Relaxed structures from a DFT study of an adatom of Cl on free-standing monolayer 1T-PtSe2

They can include metastable forms and reference structures, such as a clean host or a free molecule. Learned potentials proposed many of the starting structures, and made any amorphous part.

A slab (ClPt25Se50, charge +2, net moment 3 μB), relaxed in r2SCAN+rVV10:
76
Lattice="18.4222 0 0 -9.2111 15.9541 0 0 0 19" pbc="T T F"
Se 16.421 1.157 7.176
Se 12.83 1.095 7.275
Se 10.979 4.296 7.335
Se 14.676 4.299 7.273
Se 9.174 1.067 7.382
Se 0.038 4.235 7.376
Se 7.311 4.253 7.423
Se -1.833 7.441 7.373
Se 1.851 7.438 7.424
Se 5.51 7.455 7.437
Se 9.182 7.494 7.422
Se 12.872 7.475 7.379
Se 0.013 10.63 7.409
Se 3.697 10.634 7.425
Se 1.853 13.822 7.375
Se 5.565 13.805 7.378
Se 5.454 1.037 7.522
Se 3.673 4.235 7.477
Se -3.676 10.656 7.458
Se 7.38 10.655 7.477
Se 11.04 10.711 7.52
Se -1.855 13.81 7.458
Se 1.881 0.989 7.605
Se -5.53 13.829 7.627
Se 9.295 13.827 7.6
Pt 14.696 0.039 8.599
Pt 18.259 0.092 8.636
Pt 12.846 3.221 8.611
Pt 16.524 3.212 8.596
Pt 11.059 0.014 8.675
Pt 9.185 3.2 8.707
Pt 0.001 6.363 8.723
Pt 7.355 6.389 8.747
Pt 11.032 6.399 8.706
Pt 14.728 6.373 8.674
Pt -1.821 9.551 8.736
Pt 1.851 9.569 8.747
Pt 0.031 12.757 8.737
Pt 3.704 12.774 8.725
Pt 1.83 3.182 8.806
Pt 5.513 3.187 8.81
Pt 3.681 6.38 8.773
Pt -5.516 9.558 8.763
Pt 5.527 9.576 8.773
Pt 9.208 9.585 8.808
Pt -3.644 12.74 8.849
Pt 7.372 12.777 8.807
Pt -1.824 15.952 8.765
Pt -7.341 12.745 8.987
Pt -5.498 15.939 8.989
Se 14.684 2.16 9.93
Se 11.06 2.145 9.992
Se -0.125 2.166 10.013
Se -1.862 5.292 10.003
Se 9.213 5.318 10.047
Se 12.885 5.306 9.99
Se 3.699 14.922 10.005
Se 7.274 14.974 10.017
Se 7.394 2.127 10.092
Se 1.825 5.329 10.094
Se 5.534 5.327 10.102
Se -3.665 8.466 10.051
Se 0.01 8.484 10.059
Se 3.684 8.51 10.09
Se 7.366 8.498 10.101
Se 11.067 8.487 10.09
Se -1.774 11.662 10.099
Se 1.871 11.706 10.06
Se 5.51 11.708 10.096
Se 0.048 14.897 10.052
Se 3.674 2.175 10.204
Se -5.447 11.597 10.2
Se 9.167 11.683 10.203
Se -3.556 14.873 10.201
Se -6.686 14.494 10.642
Cl -8.28 15.407 11.824

A slab (ClPt25Se50, charge +2, net moment 1 μB), relaxed in r2SCAN+rVV10:
76
Lattice="18.4222 0 0 -9.2111 15.9541 0 0 0 19" pbc="T T F"
Se 11.047 4.258 7.141
Se 1.836 1.08 7.212
Se 5.521 1.062 7.185
Se 9.208 1.061 7.154
Se 12.894 1.063 7.163
Se 16.577 1.065 7.2
Se 0.003 4.257 7.198
Se 3.666 4.259 7.195
Se 7.356 4.259 7.155
Se 14.737 4.256 7.162
Se -1.835 7.448 7.177
Se 1.838 7.449 7.195
Se 12.896 7.45 7.153
Se 5.51 7.456 7.183
Se 9.202 7.455 7.156
Se -3.673 10.641 7.183
Se 0.006 10.633 7.188
Se 3.68 10.64 7.197
Se 11.052 10.643 7.189
Se 7.357 10.651 7.198
Se -5.513 13.817 7.203
Se -1.84 13.815 7.183
Se 1.845 13.819 7.179
Se 5.528 13.823 7.201
Se 9.195 13.823 7.215
Pt 3.729 0.022 8.541
Pt 7.384 0.001 8.494
Pt 11.052 0.001 8.493
Pt 14.72 0.009 8.513
Pt 1.839 3.202 8.545
Pt 5.535 3.198 8.5
Pt 9.212 3.193 8.476
Pt 12.886 3.197 8.483
Pt 16.564 3.203 8.511
Pt -3.685 6.383 8.492
Pt 0 6.384 8.522
Pt 3.684 6.385 8.524
Pt 7.368 6.383 8.493
Pt 11.053 6.38 8.476
Pt -5.519 9.559 8.494
Pt -1.832 9.568 8.512
Pt 1.847 9.571 8.526
Pt 5.525 9.573 8.526
Pt 9.21 9.561 8.503
Pt 11.057 12.713 8.545
Pt -3.668 12.754 8.528
Pt 0.01 12.759 8.512
Pt 3.684 12.764 8.525
Pt 7.359 12.762 8.549
Pt 18.375 0.028 8.553
Se -7.366 14.888 9.685
Se 7.388 2.131 9.822
Se 11.052 2.133 9.812
Se 14.716 2.142 9.834
Se -1.853 5.319 9.835
Se 5.544 5.311 9.832
Se 9.222 5.312 9.81
Se 12.892 5.318 9.811
Se -3.684 8.501 9.825
Se 7.384 8.498 9.834
Se 11.062 8.49 9.823
Se -1.827 11.692 9.847
Se 0.007 14.896 9.826
Se 3.679 14.902 9.837
Se 3.71 2.146 9.861
Se -0.025 2.152 9.868
Se 1.845 5.324 9.862
Se 0.004 8.505 9.852
Se 3.694 8.504 9.858
Se -5.508 11.666 9.854
Se 1.848 11.7 9.853
Se 5.524 11.696 9.865
Se 9.208 11.668 9.865
Se -3.648 14.893 9.852
Se 7.336 14.902 9.871
Cl -7.346 14.88 11.859

A slab (ClPt25Se50, charge +1), relaxed in r2SCAN+rVV10:
76
Lattice="18.4222 0 0 -9.2111 15.9541 0 0 0 19" pbc="T T F"
Se 11.054 4.254 7.149
Se 1.846 1.081 7.196
Se 5.527 1.062 7.184
Se 9.21 1.06 7.16
Se 12.897 1.06 7.16
Se 16.58 1.063 7.183
Se 0.009 4.257 7.186
Se 3.676 4.258 7.185
Se 7.366 4.255 7.158
Se 14.741 4.256 7.159
Se -1.835 7.45 7.178
Se 1.842 7.448 7.188
Se 5.519 7.45 7.176
Se 9.209 7.448 7.159
Se 12.898 7.448 7.16
Se -3.678 10.644 7.19
Se 0.002 10.635 7.19
Se 3.682 10.635 7.188
Se 7.362 10.642 7.186
Se 11.054 10.638 7.187
Se -5.513 13.82 7.203
Se -1.844 13.818 7.189
Se 1.842 13.818 7.178
Se 5.53 13.818 7.186
Se 9.2 13.817 7.196
Pt 3.731 0.027 8.537
Pt 7.382 0.004 8.498
Pt 11.054 0 8.49
Pt 14.727 0.004 8.496
Pt 18.381 0.026 8.529
Pt 1.843 3.202 8.528
Pt 5.537 3.2 8.495
Pt 9.215 3.193 8.479
Pt 12.893 3.192 8.479
Pt 16.571 3.199 8.496
Pt -3.685 6.382 8.49
Pt 0 6.384 8.51
Pt 3.685 6.385 8.51
Pt 7.369 6.382 8.488
Pt 11.053 6.378 8.479
Pt -1.84 9.571 8.512
Pt 1.842 9.572 8.515
Pt 5.525 9.571 8.51
Pt 9.208 9.56 8.496
Pt 12.898 9.56 8.498
Pt 11.054 12.712 8.537
Pt -3.675 12.758 8.534
Pt 0.003 12.762 8.512
Pt 3.683 12.762 8.51
Pt 7.361 12.758 8.528
Se -7.37 14.894 9.665
Se -0.021 2.148 9.848
Se 7.384 2.137 9.82
Se 11.054 2.133 9.807
Se 14.724 2.135 9.819
Se -1.852 5.316 9.821
Se 1.842 5.326 9.843
Se 5.537 5.316 9.82
Se 9.216 5.315 9.806
Se 12.891 5.315 9.807
Se -3.691 8.501 9.823
Se -0.002 8.507 9.838
Se 3.688 8.507 9.837
Se 7.375 8.501 9.82
Se 11.052 8.492 9.82
Se -1.835 11.696 9.846
Se 1.843 11.703 9.838
Se 5.521 11.697 9.843
Se 0.004 14.9 9.822
Se 3.682 14.9 9.821
Se 7.343 14.9 9.848
Se 3.707 2.152 9.851
Se -5.517 11.67 9.855
Se 9.203 11.67 9.851
Se -3.652 14.899 9.855
Cl -7.388 14.916 11.851

A slab (ClPt25Se50, net moment 1 μB), relaxed in r2SCAN+rVV10:
76
Lattice="18.4222 0 0 -9.2111 15.9541 0 0 0 19" pbc="T T F"
Se 9.206 1.055 7.139
Se 12.902 1.055 7.139
Se 11.054 4.245 7.117
Se 7.378 4.257 7.116
Se 14.729 4.257 7.115
Se 9.209 7.437 7.113
Se 12.899 7.437 7.113
Se -1.838 7.451 7.134
Se 1.843 7.453 7.145
Se 5.524 7.451 7.135
Se -3.684 10.648 7.144
Se 0.001 10.642 7.147
Se 3.685 10.642 7.147
Se 7.369 10.648 7.144
Se 11.054 10.578 7.101
Se 1.843 13.824 7.147
Se 1.842 1.08 7.187
Se 5.513 1.056 7.16
Se 16.595 1.055 7.161
Se 0.011 4.258 7.15
Se 3.676 4.258 7.151
Se -5.547 13.835 7.196
Se -1.851 13.827 7.159
Se 5.537 13.827 7.159
Se 9.232 13.835 7.198
Pt 9.212 3.189 8.45
Pt 12.895 3.189 8.45
Pt -3.684 6.381 8.448
Pt 7.37 6.381 8.449
Pt 11.054 6.375 8.437
Pt 9.213 9.559 8.447
Pt 12.895 9.559 8.447
Pt -0.002 0.022 8.521
Pt 3.687 0.022 8.519
Pt 7.366 0.001 8.477
Pt 11.054 0 8.465
Pt 14.741 0.002 8.477
Pt -1.845 3.2 8.453
Pt 1.843 3.206 8.501
Pt 5.532 3.2 8.454
Pt 0 6.389 8.468
Pt 3.685 6.389 8.468
Pt -1.843 9.576 8.465
Pt 1.843 9.578 8.471
Pt 5.529 9.576 8.465
Pt 11.053 12.717 8.488
Pt -3.688 12.764 8.491
Pt -0.001 12.766 8.475
Pt 3.686 12.766 8.475
Pt 7.373 12.763 8.492
Se 7.372 2.139 9.785
Se 11.054 2.131 9.781
Se 14.735 2.14 9.784
Se -0.026 2.162 9.816
Se 3.712 2.161 9.816
Se -1.849 5.321 9.779
Se 1.843 5.34 9.805
Se 5.534 5.321 9.779
Se 9.215 5.317 9.767
Se 12.894 5.317 9.767
Se -3.689 8.505 9.778
Se -0.003 8.514 9.792
Se 3.689 8.514 9.792
Se 7.375 8.505 9.778
Se 11.054 8.492 9.77
Se -5.526 11.667 9.8
Se -1.84 11.697 9.8
Se 1.843 11.704 9.798
Se 5.526 11.697 9.801
Se 9.212 11.667 9.8
Se -7.367 14.938 9.833
Se -3.677 14.893 9.822
Se 0.001 14.896 9.795
Se 3.684 14.896 9.795
Se 7.361 14.893 9.824
Cl 1.837 0.21 11.899

A slab (ClPt25Se50, net moment 1 μB), relaxed in r2SCAN+rVV10:
76
Lattice="18.4222 0 0 -9.2111 15.9541 0 0 0 19" pbc="T T F"
Se 5.569 1.089 7.102
Se 9.211 1.061 7.114
Se 12.88 1.066 7.116
Se 3.666 4.244 7.145
Se 14.74 4.249 7.14
Se 7.366 4.256 7.114
Se 11.054 4.255 7.117
Se -1.848 7.442 7.148
Se 1.83 7.438 7.148
Se 5.513 7.442 7.136
Se 9.205 7.431 7.116
Se 12.892 7.45 7.139
Se -0.012 10.629 7.148
Se 3.671 10.628 7.146
Se -1.86 13.817 7.145
Se 1.832 13.817 7.136
Se 1.838 1.037 7.199
Se 16.586 1.051 7.161
Se -0.003 4.242 7.16
Se -3.697 10.64 7.159
Se 7.353 10.639 7.151
Se 11.045 10.648 7.161
Se -5.552 13.837 7.199
Se 5.521 13.812 7.151
Se 9.189 13.814 7.189
Pt 7.372 0.003 8.448
Pt 5.531 3.192 8.449
Pt 9.209 3.19 8.438
Pt 7.361 6.377 8.45
Pt 1.835 15.95 8.45
Pt 3.716 0.019 8.489
Pt 1.836 3.183 8.492
Pt 12.888 3.188 8.451
Pt 16.572 3.183 8.477
Pt -0.009 6.375 8.475
Pt 3.675 6.375 8.466
Pt 11.047 6.377 8.451
Pt 14.73 6.378 8.466
Pt -1.853 9.568 8.475
Pt 1.83 9.566 8.472
Pt 5.513 9.564 8.469
Pt 9.198 9.56 8.454
Pt 12.885 9.57 8.477
Pt 11.027 12.746 8.521
Pt -3.695 12.762 8.492
Pt -0.011 12.759 8.466
Pt 3.67 12.756 8.469
Pt 7.348 12.751 8.502
Pt 5.509 15.949 8.454
Pt 9.183 15.941 8.522
Se -0.014 2.128 9.825
Se 3.705 2.139 9.802
Se 7.375 2.131 9.771
Se 11.044 2.126 9.768
Se 14.718 2.119 9.785
Se -1.855 5.312 9.796
Se 1.836 5.317 9.801
Se 5.525 5.311 9.779
Se 9.205 5.311 9.768
Se 12.885 5.312 9.782
Se -3.697 8.501 9.796
Se -0.011 8.502 9.798
Se 3.674 8.499 9.793
Se 7.362 8.497 9.78
Se 11.036 8.496 9.785
Se -5.533 11.687 9.825
Se -1.847 11.695 9.801
Se 1.828 11.696 9.793
Se 5.5 11.685 9.807
Se 9.187 11.654 9.817
Se -7.419 14.862 9.838
Se -3.664 14.903 9.802
Se -0.008 14.893 9.779
Se 3.67 14.891 9.78
Se 7.317 14.893 9.817
Cl 9.932 14.241 11.898

A slab (ClPt25Se50, net moment 1 μB), relaxed in r2SCAN+rVV10:
76
Lattice="18.4222 0 0 -9.2111 15.9541 0 0 0 19" pbc="T T F"
Se 9.205 1.037 7.143
Se 12.902 1.037 7.143
Se 7.378 4.239 7.12
Se 11.054 4.226 7.121
Se 14.729 4.239 7.12
Se -1.838 7.432 7.138
Se 1.842 7.434 7.149
Se 5.523 7.432 7.138
Se 9.209 7.419 7.117
Se 12.898 7.419 7.117
Se -3.684 10.63 7.147
Se 7.369 10.63 7.147
Se 11.054 10.558 7.103
Se 5.512 1.037 7.166
Se 16.596 1.037 7.166
Se 1.842 1.062 7.194
Se 0.01 4.239 7.155
Se 3.675 4.239 7.155
Se 0.001 10.624 7.151
Se 3.684 10.624 7.151
Se -5.547 13.818 7.201
Se -1.852 13.809 7.163
Se 1.842 13.806 7.151
Se 5.536 13.809 7.163
Se 9.232 13.818 7.201
Pt 11.054 6.356 8.441
Pt -0.001 0.004 8.526
Pt 3.686 0.004 8.526
Pt 1.842 3.188 8.506
Pt 5.531 3.181 8.458
Pt 9.212 3.171 8.455
Pt 12.895 3.171 8.455
Pt 16.576 3.181 8.458
Pt 0 6.371 8.472
Pt 3.685 6.371 8.472
Pt 7.369 6.363 8.453
Pt 14.738 6.363 8.453
Pt 9.213 9.541 8.451
Pt 12.894 9.541 8.451
Pt -1.844 9.558 8.469
Pt 1.842 9.56 8.475
Pt 5.528 9.558 8.469
Pt -3.689 12.746 8.495
Pt -0.001 12.748 8.479
Pt 3.686 12.748 8.479
Pt 7.374 12.746 8.495
Pt 11.054 12.7 8.489
Pt -1.845 15.937 8.481
Pt 1.842 15.935 8.469
Pt 5.53 15.937 8.481
Se -0.027 2.144 9.821
Se 3.712 2.144 9.821
Se 7.372 2.121 9.789
Se 11.054 2.113 9.785
Se 14.735 2.121 9.789
Se -1.849 5.304 9.783
Se 1.842 5.322 9.81
Se 5.534 5.303 9.783
Se 9.214 5.299 9.771
Se 12.893 5.3 9.771
Se -3.69 8.487 9.782
Se -0.004 8.496 9.796
Se 3.689 8.496 9.796
Se 7.375 8.487 9.782
Se 11.054 8.474 9.773
Se -5.528 11.65 9.803
Se -1.841 11.679 9.804
Se 1.842 11.686 9.801
Se 5.526 11.679 9.804
Se 9.213 11.65 9.803
Se -7.368 14.919 9.843
Se -3.677 14.874 9.828
Se 0.001 14.878 9.799
Se 3.684 14.878 9.799
Se 7.362 14.874 9.828
Cl 1.842 0.214 11.897

A slab (ClPt25Se50, charge +1), relaxed in HSE06:
76
Lattice="18.4601 0 0 -9.23 15.9869 0 0 0 19" pbc="T T F"
Se 1.846 1.078 7.234
Se 5.53 1.062 7.211
Se 9.228 1.06 7.172
Se 12.925 1.06 7.172
Se 16.623 1.062 7.212
Se 0.012 4.267 7.213
Se 3.681 4.267 7.213
Se 7.378 4.265 7.172
Se 11.076 4.264 7.154
Se 14.775 4.265 7.172
Se -1.835 7.467 7.2
Se 1.846 7.465 7.218
Se 5.527 7.468 7.2
Se 9.226 7.466 7.172
Se 12.927 7.466 7.172
Se -3.683 10.667 7.212
Se 0.004 10.657 7.218
Se 3.689 10.657 7.218
Se 7.376 10.667 7.212
Se 11.076 10.667 7.21
Se -1.848 13.845 7.212
Se 1.846 13.843 7.2
Se 5.541 13.845 7.212
Se -5.527 13.85 7.232
Se 9.22 13.851 7.233
Pt 3.738 0.027 8.546
Pt 7.399 0.005 8.495
Pt 11.076 0.001 8.482
Pt 14.754 0.005 8.495
Pt 18.415 0.027 8.547
Pt 1.846 3.209 8.536
Pt 5.549 3.208 8.495
Pt 9.234 3.2 8.466
Pt 12.918 3.2 8.466
Pt 16.604 3.208 8.495
Pt -3.692 6.395 8.482
Pt 0 6.399 8.515
Pt 3.693 6.399 8.515
Pt 7.385 6.395 8.482
Pt 11.076 6.391 8.466
Pt -1.843 9.591 8.515
Pt 1.846 9.593 8.523
Pt 5.536 9.591 8.515
Pt 9.227 9.579 8.494
Pt 12.926 9.579 8.494
Pt 11.076 12.738 8.544
Pt -3.682 12.784 8.535
Pt 0.004 12.789 8.515
Pt 3.689 12.789 8.515
Pt 7.374 12.784 8.535
Se -7.383 14.92 9.679
Se 7.404 2.143 9.791
Se 11.076 2.141 9.771
Se 14.749 2.143 9.791
Se -0.026 2.158 9.834
Se 3.719 2.158 9.834
Se -1.86 5.328 9.797
Se 1.846 5.338 9.828
Se 5.553 5.328 9.797
Se 9.238 5.326 9.771
Se 12.915 5.326 9.771
Se -3.7 8.515 9.797
Se -0.004 8.525 9.822
Se 3.697 8.525 9.822
Se 7.393 8.515 9.797
Se 11.076 8.505 9.79
Se -5.529 11.689 9.832
Se -1.838 11.72 9.827
Se 1.846 11.729 9.822
Se 5.531 11.72 9.827
Se 9.221 11.689 9.832
Se -3.656 14.931 9.833
Se 0.006 14.935 9.797
Se 3.686 14.935 9.797
Se 7.348 14.931 9.833
Cl -7.383 14.918 11.846

A slab (ClPt25Se50, net moment 1 μB), relaxed in HSE06:
76
Lattice="18.4601 0 0 -9.23 15.9869 0 0 0 19" pbc="T T F"
Se 7.39 4.265 7.134
Se 11.076 4.252 7.131
Se 14.762 4.265 7.134
Se 9.227 7.449 7.126
Se 12.925 7.449 7.126
Se -1.843 7.467 7.149
Se 5.534 7.467 7.15
Se 11.076 10.59 7.11
Se 1.846 1.086 7.216
Se 5.518 1.058 7.185
Se 9.223 1.059 7.155
Se 12.929 1.059 7.154
Se 16.634 1.058 7.184
Se 0.01 4.269 7.169
Se 3.682 4.269 7.17
Se 1.846 7.47 7.161
Se -3.693 10.672 7.159
Se 0 10.666 7.162
Se 3.692 10.666 7.162
Se 7.385 10.672 7.159
Se -5.562 13.874 7.225
Se -1.857 13.858 7.175
Se 1.846 13.855 7.162
Se 5.549 13.858 7.175
Se 9.254 13.874 7.225
Pt 9.23 3.197 8.444
Pt 12.922 3.197 8.444
Pt -3.692 6.395 8.442
Pt 7.384 6.395 8.442
Pt 11.076 6.386 8.428
Pt 9.23 9.575 8.438
Pt 12.922 9.575 8.438
Pt -0.003 0.03 8.529
Pt 3.695 0.03 8.529
Pt 7.381 0.003 8.473
Pt 11.076 0.001 8.458
Pt 14.771 0.003 8.472
Pt -1.85 3.209 8.453
Pt 1.846 3.219 8.5
Pt 5.542 3.209 8.453
Pt -0.001 6.406 8.462
Pt 3.692 6.406 8.463
Pt -1.848 9.597 8.458
Pt 1.846 9.6 8.464
Pt 5.54 9.597 8.458
Pt 11.076 12.742 8.48
Pt -3.697 12.792 8.487
Pt -0.002 12.794 8.468
Pt 3.694 12.794 8.468
Pt 7.389 12.792 8.487
Se 9.233 5.329 9.738
Se 12.919 5.329 9.738
Se -3.696 8.523 9.749
Se 7.388 8.523 9.749
Se 11.076 8.507 9.738
Se 7.388 2.146 9.76
Se 11.076 2.137 9.752
Se 14.764 2.146 9.76
Se -0.026 2.176 9.798
Se 3.718 2.176 9.798
Se -1.853 5.337 9.753
Se 5.545 5.337 9.754
Se 1.846 5.358 9.78
Se -0.004 8.535 9.763
Se 3.696 8.535 9.763
Se -5.539 11.686 9.768
Se -1.844 11.722 9.771
Se 1.846 11.73 9.768
Se 5.536 11.722 9.771
Se 9.231 11.686 9.768
Se -3.681 14.924 9.801
Se 0.001 14.928 9.766
Se 3.691 14.928 9.766
Se 7.373 14.924 9.8
Se -7.384 14.982 9.838
Cl 1.846 0.143 11.89

A slab (ClPt25Se50, charge -1), relaxed in r2SCAN+rVV10:
76
Lattice="18.4222 0 0 -9.2111 15.9541 0 0 0 19" pbc="T T F"
Se 5.567 1.088 7.115
Se 9.211 1.062 7.143
Se 12.854 1.088 7.112
Se 7.367 4.255 7.144
Se 11.055 4.255 7.142
Se -1.841 7.445 7.148
Se 1.843 7.446 7.15
Se 9.21 7.397 7.112
Se 12.894 7.449 7.15
Se 0.001 10.635 7.148
Se 1.829 1.049 7.183
Se 16.595 1.049 7.182
Se 0.001 4.25 7.158
Se 3.682 4.251 7.154
Se 14.741 4.25 7.151
Se 5.529 7.45 7.154
Se -3.688 10.639 7.155
Se 3.689 10.638 7.158
Se 7.376 10.657 7.183
Se 11.046 10.657 7.181
Se -5.547 13.825 7.181
Se -1.846 13.828 7.15
Se 1.848 13.827 7.151
Se 5.547 13.824 7.182
Se 9.211 13.828 7.227
Pt 3.687 0.001 8.465
Pt 7.37 0.001 8.47
Pt 11.053 0.001 8.469
Pt 14.736 0.001 8.465
Pt -1.84 3.188 8.485
Pt 1.841 3.188 8.487
Pt 5.528 3.191 8.472
Pt 9.211 3.191 8.464
Pt 12.895 3.191 8.469
Pt -3.684 6.382 8.471
Pt 0 6.381 8.476
Pt 3.685 6.382 8.475
Pt 7.37 6.381 8.471
Pt 11.053 6.381 8.468
Pt -5.528 9.576 8.482
Pt -1.843 9.573 8.473
Pt 1.843 9.573 8.476
Pt 5.529 9.576 8.486
Pt 9.211 9.571 8.464
Pt -7.371 12.766 8.536
Pt -3.688 12.764 8.482
Pt 0 12.764 8.471
Pt 3.689 12.764 8.485
Pt 7.372 12.765 8.538
Pt -9.21 15.952 8.538
Se 0 2.141 9.827
Se 3.692 2.122 9.795
Se 7.371 2.127 9.79
Se 11.053 2.128 9.788
Se 14.731 2.123 9.793
Se -1.844 5.322 9.799
Se 1.843 5.322 9.801
Se 5.524 5.321 9.803
Se 9.213 5.318 9.789
Se 12.9 5.321 9.8
Se -3.682 8.507 9.798
Se -0.001 8.51 9.798
Se 3.682 8.508 9.801
Se 7.378 8.506 9.794
Se 11.047 8.506 9.792
Se -5.514 11.693 9.825
Se -1.839 11.699 9.797
Se 1.839 11.7 9.799
Se 5.516 11.694 9.827
Se -3.685 14.898 9.793
Se 0 14.886 9.8
Se 3.686 14.9 9.793
Se 9.212 11.676 9.859
Se -7.346 14.903 9.859
Se 7.347 14.903 9.86
Cl 9.216 13.825 11.888

A slab (ClPt25Se50, charge -1), relaxed in r2SCAN+rVV10:
76
Lattice="18.4222 0 0 -9.2111 15.9541 0 0 0 19" pbc="T T F"
Se 1.833 1.06 7.032
Se 5.545 1.078 6.995
Se 9.212 1.068 7.008
Se 12.883 1.074 6.997
Se 16.59 1.058 7.029
Se 0.002 4.242 7.016
Se 3.7 4.261 7
Se 7.375 4.259 7.012
Se 11.046 4.258 7.01
Se 14.717 4.264 6.992
Se -1.844 7.442 6.998
Se 1.845 7.442 7
Se 5.53 7.444 7.01
Se 9.209 7.438 7.011
Se 12.892 7.443 7.005
Se -3.689 10.636 6.998
Se 0 10.637 6.992
Se 3.689 10.637 7.001
Se 7.371 10.623 7.001
Se 11.051 10.611 6.991
Se -5.539 13.835 7.015
Se -1.844 13.832 6.999
Se 1.845 13.831 7
Se 5.537 13.832 7.017
Se 9.211 13.838 7.031
Pt 3.681 0.001 8.334
Pt 7.368 0 8.33
Pt 11.055 0 8.33
Pt 14.742 0 8.335
Pt -1.841 3.189 8.33
Pt 1.84 3.188 8.339
Pt 5.526 3.191 8.336
Pt 9.211 3.191 8.337
Pt 12.896 3.191 8.332
Pt -3.684 6.381 8.327
Pt 0 6.379 8.324
Pt 3.684 6.381 8.332
Pt 7.368 6.382 8.339
Pt 11.053 6.382 8.335
Pt -5.527 9.573 8.327
Pt -1.843 9.573 8.318
Pt 1.842 9.573 8.32
Pt 5.527 9.575 8.332
Pt 9.211 9.574 8.333
Pt -7.37 12.765 8.331
Pt -3.687 12.766 8.323
Pt 0 12.764 8.319
Pt 3.687 12.765 8.327
Pt 7.37 12.768 8.339
Pt 0.001 0 8.368
Se -1.841 5.319 9.649
Se -0.001 8.511 9.643
Se -5.526 11.7 9.648
Se -1.842 11.699 9.641
Se 1.84 11.699 9.644
Se -3.685 14.889 9.65
Se -0.003 2.128 9.686
Se 3.688 2.129 9.661
Se 7.368 2.123 9.659
Se 11.055 2.123 9.658
Se 14.735 2.13 9.655
Se 1.84 5.321 9.653
Se 5.521 5.32 9.661
Se 9.212 5.319 9.662
Se 12.9 5.32 9.656
Se -3.679 8.512 9.651
Se 3.679 8.513 9.653
Se 7.366 8.514 9.66
Se 11.057 8.513 9.656
Se 5.525 11.701 9.655
Se 9.213 11.696 9.658
Se -7.368 14.889 9.687
Se 0 14.884 9.653
Se 3.685 14.889 9.653
Se 7.37 14.893 9.686
Cl 0.132 0.009 12.009

A slab (ClPt25Se50, charge -1), relaxed in HSE06:
76
Lattice="18.4601 0 0 -9.23 15.9869 0 0 0 19" pbc="T T F"
Se 5.581 1.091 7.139
Se 12.882 1.089 7.141
Se 9.231 7.412 7.139
Se 1.833 1.05 7.202
Se 9.231 1.066 7.171
Se 16.627 1.05 7.203
Se 0 4.259 7.176
Se 3.692 4.259 7.173
Se 7.385 4.263 7.171
Se 11.077 4.263 7.171
Se 14.769 4.259 7.174
Se -1.846 7.461 7.168
Se 1.846 7.461 7.167
Se 5.542 7.463 7.173
Se 12.919 7.463 7.174
Se -3.695 10.66 7.176
Se 0 10.658 7.167
Se 3.696 10.66 7.176
Se 7.392 10.677 7.202
Se 11.069 10.677 7.202
Se -5.558 13.852 7.202
Se -1.849 13.857 7.174
Se 1.85 13.857 7.174
Se 5.558 13.852 7.203
Se 9.23 13.855 7.243
Pt 3.693 0 8.464
Pt 7.385 0.001 8.474
Pt 11.076 0.001 8.474
Pt 14.768 0 8.466
Pt -1.844 3.194 8.482
Pt 1.845 3.194 8.482
Pt 5.54 3.198 8.474
Pt 9.23 3.197 8.472
Pt 12.921 3.198 8.474
Pt -3.692 6.395 8.472
Pt 0 6.394 8.472
Pt 3.692 6.395 8.471
Pt 7.385 6.394 8.474
Pt 11.076 6.394 8.474
Pt -5.54 9.595 8.482
Pt -1.846 9.593 8.472
Pt 1.847 9.593 8.471
Pt 5.54 9.595 8.482
Pt 9.23 9.592 8.464
Pt -7.386 12.791 8.531
Pt -3.695 12.79 8.482
Pt 0 12.79 8.472
Pt 3.696 12.79 8.482
Pt 7.387 12.791 8.532
Pt -9.23 15.984 8.532
Se 0.001 2.145 9.8
Se 3.697 2.127 9.772
Se 7.383 2.131 9.773
Se 11.077 2.131 9.773
Se 14.765 2.127 9.774
Se -1.846 5.333 9.775
Se 1.846 5.333 9.775
Se 5.532 5.333 9.782
Se 9.23 5.33 9.773
Se 12.928 5.333 9.782
Se -3.689 8.525 9.775
Se 0 8.527 9.773
Se 3.689 8.525 9.775
Se 7.39 8.525 9.773
Se 11.07 8.525 9.773
Se -5.526 11.717 9.8
Se -1.843 11.722 9.775
Se 1.843 11.722 9.775
Se 5.527 11.717 9.8
Se 9.231 11.703 9.835
Se -7.366 14.932 9.835
Se -3.694 14.927 9.772
Se 0 14.914 9.782
Se 3.695 14.927 9.774
Se 7.367 14.932 9.835
Cl 9.238 13.855 11.861
